Relaxed surfaces of Pt2NiAl (P4/mmm)

Miller indices refer to the conventional cell with roughly a = 3.9 Å, c = 3.6 Å. A slab's termination, or an adsorbate's site, needn't be the most stable one. Unless it was free, the lattice is the bulk crystal's, which may come from another functional.

A (111) slab (4 Al, 4 Ni and 8 Pt atoms, net moment 2.5 μB), relaxed in RPBE:
16
Lattice="5.3668 0 0 2.4772 4.7608 0 0 0 20.859" pbc="T T F"
Ni 7.569 4.594 7.042
Al 3.672 2.229 7.052
Pt 6.33 2.2 7.225
Pt 4.873 4.6 7.225
Pt 4.182 0.9 9.259
Pt 2.729 3.295 9.259
Al 1.488 0.903 9.399
Ni 5.394 3.274 9.438
Ni 2.863 1.738 11.421
Al 6.768 4.108 11.46
Pt 5.528 1.717 11.6
Pt 4.074 4.111 11.6
Pt 3.383 0.411 13.634
Pt 1.926 2.811 13.634
Ni 0.687 0.417 13.817
Al 4.584 2.782 13.807

A (111) slab with O added as an adsorbate (4 Al, 4 Ni, 1 O and 8 Pt atoms, net moment 3 μB), relaxed in RPBE with the first 8 atoms held:
17
Lattice="5.3668 0 0 2.4772 4.7608 0 0 0 20.859" pbc="T T F"
Al 3.672 2.229 5.802
Ni 7.569 4.594 5.792
Pt 6.33 2.2 5.975
Pt 4.873 4.6 5.975
Pt 4.182 0.9 8.009
Pt 2.729 3.295 8.009
Al 1.488 0.903 8.149
Ni 5.394 3.274 8.188
Ni 2.833 1.755 10.145
Al 6.783 4.077 10.194
Pt 4.066 4.11 10.349
Pt 5.508 1.729 10.385
Pt 3.39 0.415 12.287
Pt 1.752 2.679 12.427
Ni 0.655 0.342 12.637
Al 4.596 2.731 12.656
O 3.305 3.524 13.652

A (111) slab with CO added as an adsorbate (4 Al, 1 C, 4 Ni, 1 O and 8 Pt atoms), relaxed in RPBE with the first 8 atoms held:
18
Lattice="5.3668 0 0 2.4772 4.7608 0 0 0 20.859" pbc="T T F"
Al 3.672 2.229 5.802
Ni 7.569 4.594 5.792
Pt 6.33 2.2 5.975
Pt 4.873 4.6 5.975
Pt 4.182 0.9 8.009
Pt 2.729 3.295 8.009
Al 1.488 0.903 8.149
Ni 5.394 3.274 8.188
Ni 2.847 1.727 10.154
Al 6.747 4.095 10.195
Pt 5.51 1.694 10.365
Pt 4.046 4.106 10.366
Pt 3.354 0.397 12.351
Pt 1.902 2.793 12.35
Al 4.562 2.768 12.507
Ni 0.659 0.403 12.733
C 0.502 0.306 14.486
O 0.428 0.263 15.64

A (111) slab with CO added as an adsorbate (4 Al, 1 C, 4 Ni, 1 O and 8 Pt atoms, net moment 1.2 μB), relaxed in RPBE with the first 8 atoms held:
18
Lattice="5.3668 0 0 2.4772 4.7608 0 0 0 20.859" pbc="T T F"
Al 3.672 2.229 5.802
Ni 7.569 4.594 5.792
Pt 6.33 2.2 5.975
Pt 4.873 4.6 5.975
Pt 4.182 0.9 8.009
Pt 2.729 3.295 8.009
Al 1.488 0.903 8.149
Ni 5.394 3.274 8.188
Ni 2.851 1.732 10.221
Pt 5.528 1.715 10.322
Pt 4.072 4.113 10.322
Al 6.769 4.11 10.266
Al 4.323 2.623 12.425
Pt 3.142 0.271 12.506
Pt 1.686 2.662 12.511
Ni 0.426 0.255 12.588
C 7.092 4.299 13.935
O 7.063 4.294 15.122
